Relaxed structures: amorphous SiO2/HfO2 with an oxide layer of 75% Pa and 25% Li

Each slab has the added oxide between SiO2 below and HfO2 above. Learned potentials melted, quenched and relaxed it. DFT then relaxed only its middle, for up to 12 steps.

A slab (Hf24Li2O112Pa6Si24), relaxed in r2SCAN:
168
Lattice="10.5 0 0 0 10.5 0 0 0 29" pbc="T T F"
O 4.651 5.591 5.141
O 7.371 4.934 5.17
O 1.428 1.684 5.417
O 9.384 2.866 5.411
O 2.756 3.813 5.378
O 6.246 7.569 5.356
O 9.777 0.232 5.681
Si 6.162 5.963 5.659
O 4.251 1.66 5.843
Si 10.389 1.69 5.985
O 6.855 2.518 6.021
Si 8.045 3.649 5.998
Si 3.29 5.213 5.96
O 2.093 6.323 5.972
O 6.211 10.37 5.982
Si 2.782 2.344 6.066
O 8.3 8.687 6.13
O 0.492 8.458 6.319
Si 6.706 8.83 6.302
Si 5.757 1.38 6.457
Si 9.676 9.382 6.565
Si 1.117 7.121 7.011
O 6.214 5.723 7.264
O 8.59 4.231 7.438
O 3.717 4.89 7.49
O 10.267 6.33 7.497
O 10.495 1.789 7.617
O 2.528 2.356 7.684
O 6.161 8.542 7.799
O 5.701 1.542 8.069
O 9.468 9.701 8.136
O 0.676 4.146 8.302
Si 9.78 4.975 8.263
Si 5.046 5.304 8.296
O 2.06 7.514 8.282
Si 1.121 2.605 8.458
O 5.559 4.02 9.117
O 4.816 6.634 9.18
Si 5.799 7.927 9.248
Si 5.627 2.424 9.493
O 9.22 5.236 9.748
Si 9.866 9.596 9.682
Si 1.568 7.409 9.852
O 0.23 8.292 9.882
O 2.921 0.002 9.997
O 1.549 2.391 9.957
O 7.085 7.466 10.108
O 5.081 9.085 10.101
O 0.162 0.328 10.331
O 4.2 2.237 10.334
Si 2.797 1.532 10.54
O 6.741 2.091 10.575
O 1.013 6.068 10.595
O 8.538 9.518 10.629
O 2.762 7.966 10.744
Si 3.663 9.301 10.814
Li 8.126 1.022 11.015
Si 9.97 5.77 11.091
Si 7.929 8.135 11.316
O 9.103 7.053 11.663
Si 0.588 0.711 11.875
O 2.105 1.37 12.017
O 9.923 1.794 12.189
O 9.83 4.786 12.342
O 3.803 9.641 12.376
Li 6.295 2.65 12.485
O 7.217 8.515 12.679
O 0.763 9.958 12.871
O 8.028 3.164 13.505
Si 9.125 1.976 13.612
O 8.295 0.612 13.677
Pa 8.495 5.257 14.04
O 5.722 0.116 14.112
Pa 2.604 9.851 14.106
O 5.141 3.04 14.222
O 6.314 5.37 14.177
O 10.422 6.589 14.433
Hf 7.542 9.497 14.444
O 3.107 1.389 14.454
O 2.628 7.752 14.519
O 10.217 2.268 14.761
Si 5.356 4.421 15.054
O 8.097 7.367 15.109
O 9.553 9.322 15.233
Si 9.676 7.722 15.338
O 1.294 4.428 15.54
Pa 5.192 1.254 15.641
O 1.28 0.107 15.737
Pa 1.635 2.308 15.742
O 4.027 5.182 15.74
Pa 2.041 6.331 15.842
O 8.436 4.667 15.952
O 3.942 10.001 16.084
O 7.027 10.256 16.259
O 5.991 3.816 16.469
O 0.263 7.574 16.584
O 3.622 2.624 16.728
O 2.581 7.934 17.558
Pa 0.264 9.576 17.644
O 1.041 2.591 17.777
Hf 7.451 4.708 17.816
O 9.155 0.513 17.942
O 5.72 5.907 17.91
O 8.842 8.526 17.923
O 5.405 0.668 17.997
Hf 4.309 4.349 17.967
O 2.07 5.33 17.977
O 5.662 8.579 18.036
O 9.245 5.806 18.091
O 2.108 0.153 18.161
Hf 3.878 9.545 18.152
Hf 7.279 9.82 18.224
O 8.812 3.327 18.512
Hf 0.169 4.36 18.576
O 6.032 3.495 18.875
O 0.485 8.179 19.339
O 3.598 2.941 19.351
Hf 2.239 6.931 19.438
Hf 1.997 1.687 19.534
Hf 5.667 7.134 19.531
Hf 9.06 7.195 19.539
Hf 9.245 1.699 19.578
Hf 5.35 1.812 19.619
O 3.936 5.645 19.838
O 3.809 8.209 19.765
O 7.324 0.761 19.878
O 7.404 5.766 19.91
O 7.356 8.363 19.87
O 0.311 0.416 19.975
O 3.799 0.438 20.018
O 0.429 5.727 20.04
O 0.384 3.009 20.064
O 9.111 1.6 21.648
O 9.108 6.851 21.65
O 2.107 1.598 21.656
O 5.602 1.597 21.65
O 2.108 6.847 21.652
O 5.605 6.848 21.652
O 2.106 4.325 21.846
O 5.603 4.326 21.841
O 9.104 4.328 21.843
O 2.108 9.573 21.844
O 5.604 9.576 21.848
O 9.107 9.58 21.844
Hf 0.359 0.196 22.137
Hf 3.855 0.194 22.141
Hf 7.355 0.193 22.135
Hf 0.355 5.444 22.136
Hf 3.854 5.445 22.137
Hf 7.354 5.445 22.136
Hf 2.105 2.86 23.238
Hf 5.603 2.859 23.231
Hf 9.105 2.858 23.231
Hf 2.106 8.109 23.235
Hf 5.605 8.108 23.236
Hf 9.107 8.111 23.232
O 0.355 1.57 23.608
O 3.856 1.571 23.61
O 7.356 1.57 23.601
O 0.356 6.821 23.604
O 3.855 6.82 23.608
O 7.357 6.82 23.604
O 0.353 4.011 23.661
O 3.855 4.012 23.663
O 7.352 4.009 23.657
O 0.356 9.263 23.662
O 3.854 9.261 23.668
O 7.356 9.261 23.661

A slab (Hf24Li2O112Pa6Si24), relaxed in r2SCAN:
168
Lattice="10.5 0 0 0 10.5 0 0 0 30" pbc="T T F"
O 0.847 8.879 5.434
O 0.932 1.259 5.649
O 0.265 6.257 5.761
O 2.784 7.264 5.776
Si 1.23 7.497 6.204
Si 0.783 10.255 6.285
O 1.045 3.868 6.354
O 8.918 4.305 6.423
O 5.348 8.243 6.386
O 4.71 5.647 6.514
Si 4.135 7.156 6.633
Si 10.377 4.962 6.667
Si 1.398 2.364 6.778
O 9.794 10.191 6.881
O 8.168 1.87 7.004
O 2.973 2.084 7.08
O 4.761 0.127 7.17
O 6.418 3.913 7.201
O 2.071 10.156 7.303
Si 7.937 3.423 7.378
O 7.31 9.97 7.386
Si 5.804 9.42 7.454
Si 8.584 0.428 7.628
Si 3.33 0.616 7.709
Si 5.347 4.935 7.829
O 1.03 7.616 7.833
O 0.608 2.029 8.159
O 10.328 5.417 8.23
O 3.703 7.353 8.192
O 4.253 4.157 8.738
O 5.888 6.121 8.851
O 8.192 3.64 8.951
Si 0.256 6.779 8.998
O 5.713 8.797 8.958
O 9.165 0.664 9.15
Si 4.938 7.411 9.248
O 3.46 0.611 9.317
Si 10.439 1.585 9.569
O 9.493 7.642 9.591
O 2.503 2.803 10.303
Si 3.921 3.622 10.265
O 1.217 6.428 10.269
O 0.999 0.707 10.423
Si 2.544 1.169 10.524
O 9.985 2.854 10.541
Si 8.357 3.226 10.502
O 4.46 7.483 10.745
O 7.7 1.826 10.957
O 4.947 2.624 11.069
Si 9.112 8.126 11.12
O 3.658 4.924 11.152
O 8.369 9.582 11.169
O 7.771 4.454 11.369
O 5.94 0.216 11.75
Si 7.556 0.391 11.729
O 8.025 7.072 11.727
O 3.318 0.709 11.846
Si 4.144 6.311 11.796
Si 1.152 6.785 11.884
O 0.057 8.057 11.924
Li 0.907 3.785 12.047
Si 4.805 1.331 12.134
Si 7.294 5.74 12.285
O 5.659 5.968 12.376
O 2.733 6.891 12.436
O 0.436 5.623 12.74
O 8.107 0.594 13.22
O 1.688 2.685 13.358
O 4.873 1.674 13.7
O 7.871 5.4 13.768
O 9.664 2.319 14.538
Si 8.379 1.389 14.601
O 1.204 7.955 14.618
O 7.106 2.364 14.963
Pa 10.454 6.261 14.968
O 5.37 5.459 15.093
Pa 1.258 2.559 15.201
O 1.344 4.832 15.249
O 5.799 8.2 15.169
O 8.838 7.701 15.478
Pa 7.188 4.493 15.624
O 8.453 0.192 15.698
O 3.366 0.049 15.771
Pa 4.827 1.523 15.881
Si 5.185 6.875 15.871
O 3.377 2.894 16.021
O 9.035 4.945 16.154
Pa 2.168 8.733 16.31
O 3.67 7.036 16.375
Pa 7.497 8.937 16.355
Li 2.708 5.114 16.728
O 0.83 6.981 16.933
O 0.837 10.155 16.925
O 0.596 3.022 17.042
O 5.904 3.296 16.989
O 6.053 10.468 17.033
O 6.318 6.671 17.105
O 7.475 8.836 18.543
O 2.204 8.607 18.573
O 4.581 1.482 18.725
O 1.953 4.979 18.681
O 1.914 1.561 18.834
O 4.596 5.105 18.838
O 9.902 1.435 18.887
O 9.96 5.126 18.887
O 10.106 8.528 18.919
Hf 0.672 3.262 18.997
Hf 5.703 3.287 18.98
Hf 0.75 6.756 18.968
O 4.931 8.517 19.006
Hf 0.762 10.338 18.982
Hf 5.909 6.671 19.18
Hf 5.996 10.372 19.177
O 7.103 4.711 19.312
O 7.055 1.832 19.362
Hf 3.238 1.531 20.344
Hf 3.21 5.034 20.344
Hf 3.366 8.554 20.337
Hf 8.67 8.582 20.325
Hf 8.68 1.396 20.418
Hf 8.706 5.194 20.4
O 7.46 6.922 20.425
O 2.171 6.84 20.46
O 2.173 10.229 20.539
O 2.075 3.309 20.606
O 7.435 10.21 20.625
O 4.655 3.274 20.786
O 9.643 3.296 20.757
O 4.674 6.736 20.85
O 9.962 6.816 20.838
O 9.972 10.27 20.834
O 4.684 10.355 20.809
O 8.757 1.549 22.493
O 3.51 1.55 22.496
O 3.505 5.042 22.498
O 8.754 5.042 22.5
O 3.508 8.541 22.5
O 8.757 8.539 22.498
O 0.783 1.545 22.693
O 6.034 1.544 22.688
O 0.78 5.044 22.702
O 6.031 5.043 22.696
O 0.782 8.541 22.696
O 6.032 8.542 22.693
Hf 4.917 3.293 22.981
Hf 10.167 3.293 22.985
Hf 4.917 6.791 22.983
Hf 10.168 6.793 22.988
Hf 4.92 10.294 22.982
Hf 10.171 10.294 22.98
Hf 2.255 1.544 24.08
Hf 7.504 1.544 24.077
Hf 2.254 5.042 24.085
Hf 7.503 5.042 24.083
Hf 2.253 8.542 24.084
Hf 7.503 8.542 24.081
O 8.796 10.296 24.447
O 1.105 3.292 24.512
O 3.546 3.293 24.455
O 6.355 3.292 24.506
O 8.796 3.292 24.457
O 1.105 6.795 24.516
O 3.545 6.792 24.453
O 6.354 6.794 24.509
O 8.795 6.793 24.459
O 1.107 10.294 24.506
O 3.548 10.295 24.452
O 6.357 10.295 24.506
